Relaxed surfaces of Pd9Te4 (P21/c)

Miller indices refer to the conventional cell with roughly a = 7.5 Å, b = 13.9 Å, c = 8.8 Å, beta = 92.0°. A slab's termination, or an adsorbate's site, needn't be the most stable one. Unless it was free, the lattice is the bulk crystal's, which may come from another functional.

A (110) slab (72 Pd and 32 Te atoms), relaxed in RPBE with the first 46 atoms held:
104
Lattice="9.1146 0 0 0.2118 16.2231 0 0 0 27.4664" pbc="T T F"
Pd 7.891 0.81 10.772
Pd 8.304 6.62 11.118
Pd 3.018 11.565 11.282
Pd 8.229 3.67 11.441
Pd 5.718 10.412 11.374
Te 1.408 4.982 11.625
Pd 2.963 14.621 11.556
Te 5.965 5.291 11.79
Te 8.247 9.229 11.797
Te 1.39 0.854 12.002
Te 3.379 8.946 12.038
Te 0.828 12.891 12.32
Te 5.385 12.938 12.345
Te 5.637 0.811 12.371
Pd 3.361 2.989 12.433
Pd 5.993 7.9 12.686
Pd 3.672 6.174 12.777
Pd 7.575 14.538 12.868
Pd 1.129 7.476 13.028
Pd 7.681 11.533 13.197
Pd 6.203 3.258 13.505
Pd 8.166 1.119 13.589
Pd 1.408 10.494 13.571
Pd 7.918 5.729 13.895
Pd 1.161 15.104 13.877
Pd 3.124 12.965 13.961
Pd 1.645 4.69 14.269
Pd 8.197 8.747 14.438
Pd 1.752 1.685 14.598
Pd 5.655 10.049 14.689
Pd 3.333 8.323 14.78
Pd 5.966 13.234 15.033
Te 3.941 3.285 15.121
Te 8.498 3.332 15.146
Te 3.69 15.412 15.095
Te 5.947 7.277 15.428
Te 7.937 15.369 15.465
Te 1.079 6.994 15.67
Te 3.361 10.932 15.676
Te 7.918 11.241 15.841
Pd 6.363 1.602 15.91
Pd 1.097 12.553 16.025
Pd 3.608 5.811 16.092
Pd 6.309 4.658 16.184
Pd 1.022 9.603 16.348
Pd 1.436 15.413 16.694
Te 1.015 2.314 7.366
Pd 2.998 4.021 7.622
Te 5.76 10.836 7.601
Pd 3.416 1.154 7.729
Te 5.452 2.962 7.866
Te 3.235 6.74 8.001
Pd 6.045 13.47 8.231
Te 7.727 6.728 8.32
Pd 0.83 8.236 8.325
Pd 8.248 11.6 8.265
Pd 3.63 12.138 8.483
Pd 6.066 0.506 8.581
Pd 8.006 2.895 8.748
Pd 0.736 5.289 8.839
Te 3.655 14.802 8.809
Te 8.191 14.862 8.893
Pd 3.887 9.336 9.037
Te 1.476 10.733 9.047
Pd 1.08 0.13 9.06
Pd 7.196 9.173 9.204
Pd 1.258 13.418 9.456
Pd 5.417 7.068 9.777
Pd 1.564 2.77 10.032
Pd 3.77 4.77 10.158
Pd 2.295 7.233 10.411
Pd 3.673 0.883 10.497
Pd 5.679 2.806 10.533
Pd 7.728 12.852 10.625
Pd 5.755 14.959 10.649
Pd 3.571 1.264 16.817
Pd 1.599 3.371 16.842
Pd 3.648 13.417 16.933
Pd 5.653 15.34 16.969
Pd 7.032 8.99 17.055
Pd 5.557 11.453 17.308
Pd 7.763 13.453 17.434
Pd 3.909 9.156 17.69
Pd 8.068 2.805 18.011
Pd 2.131 7.05 18.263
Te 7.85 5.49 18.419
Pd 5.439 6.887 18.429
Pd 8.246 16.093 18.406
Te 1.135 1.361 18.574
Pd 8.59 10.934 18.628
Te 5.672 1.421 18.657
Pd 1.32 13.328 18.718
Pd 3.26 15.717 18.885
Pd 5.696 4.085 18.984
Pd 8.496 7.987 19.141
Te 1.6 9.495 19.146
Pd 3.282 2.753 19.235
Pd 1.079 4.623 19.202
Te 6.092 9.483 19.465
Te 3.874 13.261 19.601
Pd 5.91 15.069 19.738
Pd 6.328 12.202 19.845
Te 3.567 5.388 19.866
Te 8.312 13.909 20.1

A (110) slab with OH added as an adsorbate (1 H, 1 O, 72 Pd and 32 Te atoms), relaxed in RPBE with the first 52 atoms held:
106
Lattice="9.1146 0 0 0.2118 16.2231 0 0 0 27.4664" pbc="T T F"
Te 1.015 2.314 6.116
Pd 2.998 4.021 6.372
Te 5.76 10.836 6.351
Pd 3.416 1.154 6.479
Te 5.452 2.962 6.616
Te 3.235 6.74 6.751
Pd 8.248 11.6 7.015
Pd 6.045 13.47 6.981
Te 7.727 6.728 7.07
Pd 0.83 8.236 7.075
Pd 3.63 12.138 7.233
Pd 6.066 0.506 7.331
Pd 8.006 2.895 7.498
Pd 0.736 5.289 7.589
Te 3.655 14.802 7.559
Te 8.191 14.862 7.643
Pd 1.08 0.13 7.81
Pd 3.887 9.336 7.787
Te 1.476 10.733 7.797
Pd 7.196 9.173 7.954
Pd 1.258 13.418 8.206
Pd 5.417 7.068 8.527
Pd 1.564 2.77 8.782
Pd 3.77 4.77 8.908
Pd 3.673 0.883 9.247
Pd 2.295 7.233 9.161
Pd 5.679 2.806 9.283
Pd 7.728 12.852 9.375
Pd 5.755 14.959 9.399
Pd 7.891 0.81 9.522
Pd 8.304 6.62 9.868
Pd 3.018 11.565 10.032
Pd 5.718 10.412 10.124
Pd 8.229 3.67 10.191
Pd 2.963 14.621 10.306
Te 1.408 4.982 10.375
Te 5.965 5.291 10.54
Te 8.247 9.229 10.547
Te 1.39 0.854 10.752
Te 3.379 8.946 10.788
Te 5.637 0.811 11.121
Te 0.828 12.891 11.07
Te 5.385 12.938 11.095
Pd 3.361 2.989 11.183
Pd 5.993 7.9 11.436
Pd 3.672 6.174 11.527
Pd 7.575 14.538 11.618
Pd 1.129 7.476 11.778
Pd 7.681 11.533 11.947
Pd 8.166 1.119 12.339
Pd 6.203 3.258 12.255
Pd 1.408 10.494 12.321
Pd 1.129 15.032 12.643
Pd 7.951 5.702 12.652
Pd 3.15 12.956 12.686
Pd 4.806 10.456 12.794
Pd 1.701 4.751 13.1
Pd 8.124 8.815 13.217
Pd 1.772 1.707 13.25
Te 3.61 15.589 13.624
Pd 3.115 8.305 13.686
Pd 5.907 13.018 13.775
Te 8.527 3.288 13.938
Te 3.954 3.478 13.878
Te 5.515 6.933 13.935
Te 7.982 15.346 14.232
Te 0.847 7.023 14.394
Pd 0.795 12.59 14.485
Te 3.02 10.998 14.65
Pd 6.505 1.645 14.745
Te 7.687 11.123 14.731
Pd 6.372 4.642 14.997
Pd 5.956 9.174 15.152
Pd 1.338 16.001 15.349
Pd 3.684 1.363 15.398
Pd 3.373 5.861 15.413
Pd 0.759 9.542 15.442
Pd 3.346 13.675 15.45
Pd 5.58 15.333 15.489
Pd 1.547 3.213 15.627
Pd 7.551 13.427 16.142
Pd 5.016 11.59 16.247
Pd 3.459 8.948 16.556
Pd 8.01 2.835 16.804
Pd 5.493 6.916 16.973
Pd 1.339 6.967 17.088
Pd 8.211 16.054 17.145
Pd 1.154 13.792 17.192
Te 7.878 5.591 17.27
Te 5.642 1.357 17.389
Pd 7.971 8.364 17.536
Pd 8.69 11.238 17.485
Pd 3.278 15.871 17.493
Te 1.02 1.419 17.615
Pd 5.711 4.111 17.775
Pd 3.325 2.651 17.933
Pd 0.947 4.323 18.102
Te 5.651 9.444 18.088
Te 3.725 13.299 18.113
Te 3.404 5.347 18.15
Te 1.286 9.395 18.186
Pd 5.864 14.903 18.27
Pd 6.23 12.03 18.629
Te 8.229 13.753 18.831
H 4.792 8.009 19.99
O 5.049 8.95 20.003

A (110) slab with OH added as an adsorbate (1 H, 1 O, 72 Pd and 32 Te atoms), relaxed in RPBE with the first 52 atoms held:
106
Lattice="9.1146 0 0 0.2118 16.2231 0 0 0 27.4664" pbc="T T F"
Te 1.015 2.314 6.116
Pd 2.998 4.021 6.372
Te 5.76 10.836 6.351
Pd 3.416 1.154 6.479
Te 5.452 2.962 6.616
Te 3.235 6.74 6.751
Pd 8.248 11.6 7.015
Pd 6.045 13.47 6.981
Te 7.727 6.728 7.07
Pd 0.83 8.236 7.075
Pd 3.63 12.138 7.233
Pd 6.066 0.506 7.331
Pd 8.006 2.895 7.498
Pd 0.736 5.289 7.589
Te 3.655 14.802 7.559
Te 8.191 14.862 7.643
Pd 1.08 0.13 7.81
Pd 3.887 9.336 7.787
Te 1.476 10.733 7.797
Pd 7.196 9.173 7.954
Pd 1.258 13.418 8.206
Pd 5.417 7.068 8.527
Pd 1.564 2.77 8.782
Pd 3.77 4.77 8.908
Pd 3.673 0.883 9.247
Pd 2.295 7.233 9.161
Pd 5.679 2.806 9.283
Pd 7.728 12.852 9.375
Pd 5.755 14.959 9.399
Pd 7.891 0.81 9.522
Pd 8.304 6.62 9.868
Pd 3.018 11.565 10.032
Pd 5.718 10.412 10.124
Pd 8.229 3.67 10.191
Pd 2.963 14.621 10.306
Te 1.408 4.982 10.375
Te 5.965 5.291 10.54
Te 8.247 9.229 10.547
Te 1.39 0.854 10.752
Te 3.379 8.946 10.788
Te 5.637 0.811 11.121
Te 0.828 12.891 11.07
Te 5.385 12.938 11.095
Pd 3.361 2.989 11.183
Pd 5.993 7.9 11.436
Pd 3.672 6.174 11.527
Pd 7.575 14.538 11.618
Pd 1.129 7.476 11.778
Pd 7.681 11.533 11.947
Pd 8.166 1.119 12.339
Pd 6.203 3.258 12.255
Pd 1.408 10.494 12.321
Pd 7.976 5.689 12.61
Pd 1.146 15.038 12.611
Pd 3.23 12.946 12.739
Pd 5.229 10.514 13.05
Pd 1.686 4.684 13.062
Pd 8.007 8.835 13.238
Pd 1.735 1.673 13.336
Pd 3.437 8.351 13.413
Pd 6.02 13.201 13.768
Te 3.584 15.473 13.795
Te 3.991 3.427 13.862
Te 8.555 3.306 13.957
Te 5.892 7.127 14.105
Te 7.963 15.335 14.204
Te 1.235 7.002 14.401
Pd 0.903 12.624 14.46
Te 3.17 10.976 14.647
Te 7.725 11.254 14.669
Pd 6.528 1.654 14.761
Pd 6.416 4.665 14.898
Pd 3.661 5.819 15.051
Pd 0.851 9.679 15.128
Pd 1.344 15.671 15.384
Pd 3.625 1.38 15.47
Pd 6.102 9.318 15.589
Pd 3.555 13.487 15.649
Pd 5.61 15.371 15.585
Pd 1.626 3.435 15.719
Pd 8.252 7.465 16.147
Pd 7.707 13.473 16.178
Pd 3.286 8.555 16.309
Pd 7.998 3.003 16.812
Pd 1.59 6.21 17.013
Pd 5.463 6.97 17.115
Pd 4.273 11.105 17.054
Pd 8.189 16.202 17.075
Te 5.652 1.463 17.35
Pd 1.237 13.558 17.335
Te 1.053 1.454 17.438
Pd 8.16 10.501 17.422
Pd 3.225 15.835 17.504
Pd 5.54 4.214 17.568
Te 1.061 8.747 17.721
Te 7.876 5.459 17.867
Pd 3.364 2.566 18.115
O 1.015 11.455 18.14
Te 5.884 9.444 18.282
Pd 6.351 12.324 18.43
Te 3.821 13.407 18.395
Pd 5.852 15.159 18.366
Pd 0.955 3.987 18.499
Te 3.396 5.23 18.698
Te 8.236 14.131 18.848
H 0.862 11.551 19.098

A (110) slab (72 Pd and 32 Te atoms), relaxed in RPBE with the first 52 atoms held:
104
Lattice="9.1146 0 0 0.2118 16.2231 0 0 0 27.4664" pbc="T T F"
Te 1.015 2.314 6.116
Pd 2.998 4.021 6.372
Te 5.76 10.836 6.351
Pd 3.416 1.154 6.479
Te 5.452 2.962 6.616
Te 3.235 6.74 6.751
Pd 8.248 11.6 7.015
Pd 6.045 13.47 6.981
Te 7.727 6.728 7.07
Pd 0.83 8.236 7.075
Pd 3.63 12.138 7.233
Pd 6.066 0.506 7.331
Pd 8.006 2.895 7.498
Pd 0.736 5.289 7.589
Te 3.655 14.802 7.559
Te 8.191 14.862 7.643
Pd 1.08 0.13 7.81
Pd 3.887 9.336 7.787
Te 1.476 10.733 7.797
Pd 7.196 9.173 7.954
Pd 1.258 13.418 8.206
Pd 5.417 7.068 8.527
Pd 1.564 2.77 8.782
Pd 3.77 4.77 8.908
Pd 3.673 0.883 9.247
Pd 2.295 7.233 9.161
Pd 5.679 2.806 9.283
Pd 7.728 12.852 9.375
Pd 5.755 14.959 9.399
Pd 7.891 0.81 9.522
Pd 8.304 6.62 9.868
Pd 3.018 11.565 10.032
Pd 5.718 10.412 10.124
Pd 8.229 3.67 10.191
Pd 2.963 14.621 10.306
Te 1.408 4.982 10.375
Te 5.965 5.291 10.54
Te 8.247 9.229 10.547
Te 1.39 0.854 10.752
Te 3.379 8.946 10.788
Te 5.637 0.811 11.121
Te 0.828 12.891 11.07
Te 5.385 12.938 11.095
Pd 3.361 2.989 11.183
Pd 5.993 7.9 11.436
Pd 3.672 6.174 11.527
Pd 7.575 14.538 11.618
Pd 1.129 7.476 11.778
Pd 7.681 11.533 11.947
Pd 8.166 1.119 12.339
Pd 6.203 3.258 12.255
Pd 1.408 10.494 12.321
Pd 1.143 15.018 12.647
Pd 7.96 5.707 12.65
Pd 3.186 12.924 12.688
Pd 5.093 10.393 12.924
Pd 1.714 4.744 13.09
Pd 8.093 8.808 13.229
Pd 1.776 1.706 13.254
Pd 3.234 8.302 13.571
Te 3.617 15.579 13.648
Pd 5.947 13.051 13.801
Te 8.554 3.3 13.936
Te 3.991 3.516 13.877
Te 5.674 7.037 14
Te 8.012 15.363 14.225
Te 0.956 7.035 14.382
Te 3.142 10.981 14.604
Pd 0.908 12.582 14.564
Te 7.769 11.18 14.688
Pd 6.538 1.678 14.754
Pd 6.416 4.676 15.006
Pd 0.89 9.562 15.313
Pd 3.721 1.388 15.377
Pd 3.44 5.904 15.376
Pd 6.128 9.208 15.36
Pd 1.397 15.976 15.352
Pd 3.459 13.652 15.464
Pd 5.629 15.37 15.494
Pd 1.601 3.246 15.618
Pd 7.622 13.482 16.151
Pd 4.992 11.54 16.381
Pd 3.485 8.886 16.515
Pd 8.082 2.879 16.786
Pd 5.559 6.907 17.024
Pd 1.373 6.956 17.069
Pd 1.259 13.798 17.221
Pd 8.283 16.107 17.156
Te 7.956 5.621 17.297
Pd 8.876 11.293 17.339
Te 5.707 1.395 17.378
Pd 8.055 8.441 17.468
Pd 3.35 15.883 17.472
Te 1.094 1.451 17.601
Pd 5.788 4.123 17.795
Pd 3.397 2.67 17.92
Pd 1.019 4.321 18.128
Te 3.473 5.364 18.105
Te 1.357 9.402 18.135
Te 5.7 9.499 18.096
Te 3.844 13.32 18.143
Pd 5.941 14.966 18.281
Pd 6.48 12.11 18.559
Te 8.356 13.909 18.866

A (110) slab with O2H added as an adsorbate (1 H, 2 O, 72 Pd and 32 Te atoms), relaxed in RPBE with the first 52 atoms held:
107
Lattice="9.1146 0 0 0.2118 16.2231 0 0 0 27.4664" pbc="T T F"
Te 1.015 2.314 6.116
Pd 2.998 4.021 6.372
Te 5.76 10.836 6.351
Pd 3.416 1.154 6.479
Te 5.452 2.962 6.616
Te 3.235 6.74 6.751
Pd 8.248 11.6 7.015
Pd 6.045 13.47 6.981
Te 7.727 6.728 7.07
Pd 0.83 8.236 7.075
Pd 3.63 12.138 7.233
Pd 6.066 0.506 7.331
Pd 8.006 2.895 7.498
Pd 0.736 5.289 7.589
Te 3.655 14.802 7.559
Te 8.191 14.862 7.643
Pd 1.08 0.13 7.81
Pd 3.887 9.336 7.787
Te 1.476 10.733 7.797
Pd 7.196 9.173 7.954
Pd 1.258 13.418 8.206
Pd 5.417 7.068 8.527
Pd 1.564 2.77 8.782
Pd 3.77 4.77 8.908
Pd 3.673 0.883 9.247
Pd 2.295 7.233 9.161
Pd 5.679 2.806 9.283
Pd 7.728 12.852 9.375
Pd 5.755 14.959 9.399
Pd 7.891 0.81 9.522
Pd 8.304 6.62 9.868
Pd 3.018 11.565 10.032
Pd 5.718 10.412 10.124
Pd 8.229 3.67 10.191
Pd 2.963 14.621 10.306
Te 1.408 4.982 10.375
Te 5.965 5.291 10.54
Te 8.247 9.229 10.547
Te 1.39 0.854 10.752
Te 3.379 8.946 10.788
Te 5.637 0.811 11.121
Te 0.828 12.891 11.07
Te 5.385 12.938 11.095
Pd 3.361 2.989 11.183
Pd 5.993 7.9 11.436
Pd 3.672 6.174 11.527
Pd 7.575 14.538 11.618
Pd 1.129 7.476 11.778
Pd 7.681 11.533 11.947
Pd 8.166 1.119 12.339
Pd 6.203 3.258 12.255
Pd 1.408 10.494 12.321
Pd 7.94 5.744 12.642
Pd 1.179 15.046 12.592
Pd 3.264 12.947 12.76
Pd 5.136 10.499 12.939
Pd 1.64 4.735 13.054
Pd 1.749 1.671 13.334
Pd 8.003 8.823 13.255
Pd 3.293 8.351 13.545
Pd 6.052 13.195 13.794
Te 3.877 3.331 13.919
Te 8.479 3.326 13.929
Te 3.652 15.404 13.891
Te 5.687 7.087 14.043
Te 7.925 15.386 14.17
Pd 0.886 12.567 14.319
Te 0.98 7.093 14.401
Pd 6.308 1.675 14.731
Te 3.187 10.983 14.651
Te 7.665 11.175 14.667
Pd 6.266 4.64 14.82
Pd 3.407 5.762 15.221
Pd 0.827 9.705 15.202
Pd 1.395 15.631 15.336
Pd 5.829 9.313 15.483
Pd 3.481 1.267 15.695
Pd 1.572 3.445 15.686
Pd 5.632 15.308 15.706
Pd 3.32 13.484 15.824
Pd 8.023 13.505 16.058
Pd 3.111 8.374 16.548
Pd 7.994 2.991 16.678
Pd 7.916 0.037 16.836
Pd 1.072 6.198 16.874
Pd 5.494 6.726 16.873
Pd 8.025 8.035 17.085
Pd 3.994 10.973 17.218
Te 1.062 1.36 17.331
Te 5.683 1.351 17.384
Pd 5.483 3.979 17.411
Pd 7.558 10.846 17.448
Pd 1.147 11.885 17.37
Pd 5.694 13.205 17.606
Pd 3.765 15.575 17.848
Te 7.782 5.41 17.876
Te 1.046 9.288 17.949
Pd 1.059 14.654 17.948
Te 3.249 5.173 18.085
Te 5.627 9.076 18.183
Pd 3.332 2.489 18.442
Pd 0.86 3.892 18.48
Te 3.217 13.14 18.662
Te 8.116 13.165 18.712
O 3.136 0.625 19.643
H 4.88 0.655 20.463
O 3.986 0.468 20.817

A (110) slab with O2H added as an adsorbate (1 H, 2 O, 72 Pd and 32 Te atoms), relaxed in RPBE with the first 52 atoms held:
107
Lattice="9.1146 0 0 0.2118 16.2231 0 0 0 27.4664" pbc="T T F"
Te 1.015 2.314 6.116
Pd 2.998 4.021 6.372
Te 5.76 10.836 6.351
Pd 3.416 1.154 6.479
Te 5.452 2.962 6.616
Te 3.235 6.74 6.751
Pd 8.248 11.6 7.015
Pd 6.045 13.47 6.981
Te 7.727 6.728 7.07
Pd 0.83 8.236 7.075
Pd 3.63 12.138 7.233
Pd 6.066 0.506 7.331
Pd 8.006 2.895 7.498
Pd 0.736 5.289 7.589
Te 3.655 14.802 7.559
Te 8.191 14.862 7.643
Pd 1.08 0.13 7.81
Pd 3.887 9.336 7.787
Te 1.476 10.733 7.797
Pd 7.196 9.173 7.954
Pd 1.258 13.418 8.206
Pd 5.417 7.068 8.527
Pd 1.564 2.77 8.782
Pd 3.77 4.77 8.908
Pd 3.673 0.883 9.247
Pd 2.295 7.233 9.161
Pd 5.679 2.806 9.283
Pd 7.728 12.852 9.375
Pd 5.755 14.959 9.399
Pd 7.891 0.81 9.522
Pd 8.304 6.62 9.868
Pd 3.018 11.565 10.032
Pd 5.718 10.412 10.124
Pd 8.229 3.67 10.191
Pd 2.963 14.621 10.306
Te 1.408 4.982 10.375
Te 5.965 5.291 10.54
Te 8.247 9.229 10.547
Te 1.39 0.854 10.752
Te 3.379 8.946 10.788
Te 5.637 0.811 11.121
Te 0.828 12.891 11.07
Te 5.385 12.938 11.095
Pd 3.361 2.989 11.183
Pd 5.993 7.9 11.436
Pd 3.672 6.174 11.527
Pd 7.575 14.538 11.618
Pd 1.129 7.476 11.778
Pd 7.681 11.533 11.947
Pd 8.166 1.119 12.339
Pd 6.203 3.258 12.255
Pd 1.408 10.494 12.321
Pd 1.145 15.014 12.644
Pd 7.921 5.735 12.657
Pd 3.2 12.909 12.7
Pd 1.663 4.776 13.083
Pd 5.271 10.306 13.074
Pd 1.761 1.705 13.244
Pd 8.167 8.792 13.236
Pd 3.284 8.301 13.532
Te 3.61 15.543 13.671
Te 3.927 3.525 13.838
Pd 5.949 13.058 13.783
Te 8.504 3.335 13.971
Te 5.758 7.122 14.075
Te 8.022 15.37 14.222
Te 1.019 7.078 14.437
Te 7.833 11.211 14.581
Pd 0.981 12.571 14.604
Te 3.272 10.995 14.669
Pd 6.55 1.681 14.847
Pd 6.268 4.626 14.879
Pd 3.472 5.895 15.345
Pd 1.41 15.992 15.328
Pd 3.714 1.404 15.356
Pd 0.911 9.65 15.415
Pd 6.474 9.164 15.541
Pd 3.509 13.592 15.51
Pd 5.639 15.356 15.48
Pd 1.591 3.243 15.585
Pd 7.669 13.412 16.106
Pd 3.691 8.988 16.438
Pd 5.252 11.593 16.491
Pd 8.126 3.074 16.758
Pd 5.662 6.778 16.989
Pd 8.156 16.144 16.986
Pd 1.631 7.185 17.067
Pd 1.188 13.949 17.23
Te 5.557 1.25 17.439
Te 1.006 1.389 17.526
Pd 5.679 3.97 17.547
Pd 8.063 10.934 17.473
Pd 3.39 15.894 17.488
Pd 8.112 8.047 17.74
Pd 3.239 2.702 17.904
Pd 1.034 4.61 17.894
Te 3.522 5.415 18.128
Te 1.167 9.551 18.121
Te 5.779 9.404 18.17
Te 3.706 13.314 18.166
Pd 5.961 14.764 18.238
Te 7.732 5.471 18.305
Te 8.199 13.413 18.742
Pd 5.963 11.972 19.239
O 5.433 12.159 21.21
O 6.338 11.402 22.031
H 5.831 10.577 22.179

A (110) slab with O2H added as an adsorbate (1 H, 2 O, 72 Pd and 32 Te atoms), relaxed in RPBE with the first 52 atoms held:
107
Lattice="9.1146 0 0 0.2118 16.2231 0 0 0 27.4664" pbc="T T F"
Te 1.015 2.314 6.116
Pd 2.998 4.021 6.372
Te 5.76 10.836 6.351
Pd 3.416 1.154 6.479
Te 5.452 2.962 6.616
Te 3.235 6.74 6.751
Pd 8.248 11.6 7.015
Pd 6.045 13.47 6.981
Te 7.727 6.728 7.07
Pd 0.83 8.236 7.075
Pd 3.63 12.138 7.233
Pd 6.066 0.506 7.331
Pd 8.006 2.895 7.498
Pd 0.736 5.289 7.589
Te 3.655 14.802 7.559
Te 8.191 14.862 7.643
Pd 1.08 0.13 7.81
Pd 3.887 9.336 7.787
Te 1.476 10.733 7.797
Pd 7.196 9.173 7.954
Pd 1.258 13.418 8.206
Pd 5.417 7.068 8.527
Pd 1.564 2.77 8.782
Pd 3.77 4.77 8.908
Pd 3.673 0.883 9.247
Pd 2.295 7.233 9.161
Pd 5.679 2.806 9.283
Pd 7.728 12.852 9.375
Pd 5.755 14.959 9.399
Pd 7.891 0.81 9.522
Pd 8.304 6.62 9.868
Pd 3.018 11.565 10.032
Pd 5.718 10.412 10.124
Pd 8.229 3.67 10.191
Pd 2.963 14.621 10.306
Te 1.408 4.982 10.375
Te 5.965 5.291 10.54
Te 8.247 9.229 10.547
Te 1.39 0.854 10.752
Te 3.379 8.946 10.788
Te 5.637 0.811 11.121
Te 0.828 12.891 11.07
Te 5.385 12.938 11.095
Pd 3.361 2.989 11.183
Pd 5.993 7.9 11.436
Pd 3.672 6.174 11.527
Pd 7.575 14.538 11.618
Pd 1.129 7.476 11.778
Pd 7.681 11.533 11.947
Pd 8.166 1.119 12.339
Pd 6.203 3.258 12.255
Pd 1.408 10.494 12.321
Pd 7.933 5.708 12.705
Pd 3.182 12.916 12.689
Pd 1.147 15.016 12.652
Pd 5.053 10.407 12.895
Pd 1.702 4.734 13.081
Pd 1.763 1.711 13.239
Pd 8.084 8.813 13.227
Pd 3.232 8.296 13.582
Te 3.622 15.562 13.63
Pd 5.94 13.044 13.806
Te 3.989 3.519 13.866
Te 8.52 3.308 13.969
Te 5.68 7.007 14.01
Te 8.023 15.367 14.225
Te 0.948 7.025 14.373
Te 3.13 10.971 14.612
Pd 0.905 12.574 14.578
Pd 6.521 1.676 14.733
Te 7.757 11.174 14.691
Pd 6.404 4.663 15.196
Pd 3.714 1.378 15.33
Pd 6.078 9.219 15.33
Pd 0.881 9.552 15.309
Pd 3.423 5.881 15.356
Pd 1.403 15.999 15.355
Pd 3.464 13.649 15.46
Pd 5.64 15.361 15.493
Pd 1.599 3.235 15.603
Pd 7.631 13.483 16.148
Pd 4.953 11.519 16.411
Pd 3.455 8.858 16.525
Pd 8.05 2.823 16.814
Pd 5.554 6.883 16.985
Pd 1.336 6.936 17.067
Pd 1.279 13.838 17.221
Pd 8.339 16.079 17.222
Te 5.723 1.264 17.34
Te 7.976 5.632 17.344
Pd 8.904 11.307 17.328
Pd 8.033 8.456 17.416
Pd 3.403 15.894 17.465
Te 1.142 1.459 17.605
Pd 3.485 2.719 17.835
Pd 5.889 4.176 18.13
Pd 1.033 4.277 18.107
Te 3.457 5.399 18.054
Te 1.331 9.383 18.148
Te 5.667 9.46 18.094
Te 3.835 13.311 18.15
Pd 5.976 14.876 18.275
Pd 6.494 12.039 18.56
Te 8.381 13.829 18.877
O 6.04 3.479 20.069
O 6.185 4.558 20.999
H 5.286 4.611 21.384

A (110) slab with O2H added as an adsorbate (1 H, 2 O, 72 Pd and 32 Te atoms), relaxed in RPBE with the first 52 atoms held:
107
Lattice="9.1146 0 0 0.2118 16.2231 0 0 0 27.4664" pbc="T T F"
Te 1.015 2.314 6.116
Pd 2.998 4.021 6.372
Te 5.76 10.836 6.351
Pd 3.416 1.154 6.479
Te 5.452 2.962 6.616
Te 3.235 6.74 6.751
Pd 8.248 11.6 7.015
Pd 6.045 13.47 6.981
Te 7.727 6.728 7.07
Pd 0.83 8.236 7.075
Pd 3.63 12.138 7.233
Pd 6.066 0.506 7.331
Pd 8.006 2.895 7.498
Pd 0.736 5.289 7.589
Te 3.655 14.802 7.559
Te 8.191 14.862 7.643
Pd 1.08 0.13 7.81
Pd 3.887 9.336 7.787
Te 1.476 10.733 7.797
Pd 7.196 9.173 7.954
Pd 1.258 13.418 8.206
Pd 5.417 7.068 8.527
Pd 1.564 2.77 8.782
Pd 3.77 4.77 8.908
Pd 3.673 0.883 9.247
Pd 2.295 7.233 9.161
Pd 5.679 2.806 9.283
Pd 7.728 12.852 9.375
Pd 5.755 14.959 9.399
Pd 7.891 0.81 9.522
Pd 8.304 6.62 9.868
Pd 3.018 11.565 10.032
Pd 5.718 10.412 10.124
Pd 8.229 3.67 10.191
Pd 2.963 14.621 10.306
Te 1.408 4.982 10.375
Te 5.965 5.291 10.54
Te 8.247 9.229 10.547
Te 1.39 0.854 10.752
Te 3.379 8.946 10.788
Te 5.637 0.811 11.121
Te 0.828 12.891 11.07
Te 5.385 12.938 11.095
Pd 3.361 2.989 11.183
Pd 5.993 7.9 11.436
Pd 3.672 6.174 11.527
Pd 7.575 14.538 11.618
Pd 1.129 7.476 11.778
Pd 7.681 11.533 11.947
Pd 8.166 1.119 12.339
Pd 6.203 3.258 12.255
Pd 1.408 10.494 12.321
Pd 7.903 5.713 12.604
Pd 1.184 15.045 12.613
Pd 3.265 12.96 12.769
Pd 5.144 10.52 12.942
Pd 1.625 4.726 13.031
Pd 1.745 1.734 13.315
Pd 7.987 8.838 13.25
Pd 3.297 8.362 13.536
Pd 6.046 13.219 13.813
Te 3.902 3.409 13.854
Te 3.69 15.442 13.876
Te 8.449 3.347 13.951
Te 5.729 6.999 14.102
Te 7.968 15.367 14.174
Pd 0.865 12.548 14.325
Te 0.917 7.058 14.411
Te 3.17 10.973 14.638
Pd 6.428 1.721 14.708
Te 7.651 11.164 14.662
Pd 3.381 5.86 15.132
Pd 0.824 9.673 15.229
Pd 1.475 15.752 15.339
Pd 7.623 5.492 15.428
Pd 5.819 9.264 15.461
Pd 3.557 1.37 15.62
Pd 1.524 3.449 15.672
Pd 5.645 15.371 15.722
Pd 3.321 13.508 15.788
Pd 7.987 13.494 16.072
Pd 5.13 3.812 16.341
Pd 3.183 8.423 16.597
Pd 7.959 0.077 16.787
Pd 7.911 2.991 16.887
Pd 1.159 6.37 17.024
Pd 5.483 6.638 16.996
Pd 7.978 8.06 17.064
Pd 4.071 11.043 17.16
Pd 1.127 11.819 17.344
Te 1.094 1.362 17.367
Te 5.733 1.38 17.383
Pd 7.475 10.865 17.415
Pd 5.672 13.32 17.645
Pd 3.633 15.638 17.776
Te 3.373 5.147 17.943
Pd 0.99 14.59 17.882
Te 1.043 9.217 17.965
Te 7.903 5.455 18.067
Te 5.569 9.072 18.184
Pd 3.464 2.526 18.423
Pd 0.976 3.901 18.439
Te 3.174 13.168 18.606
Te 8.084 13.123 18.736
O 3.218 0.71 19.638
H 4.998 0.592 20.37
O 4.11 0.495 20.771
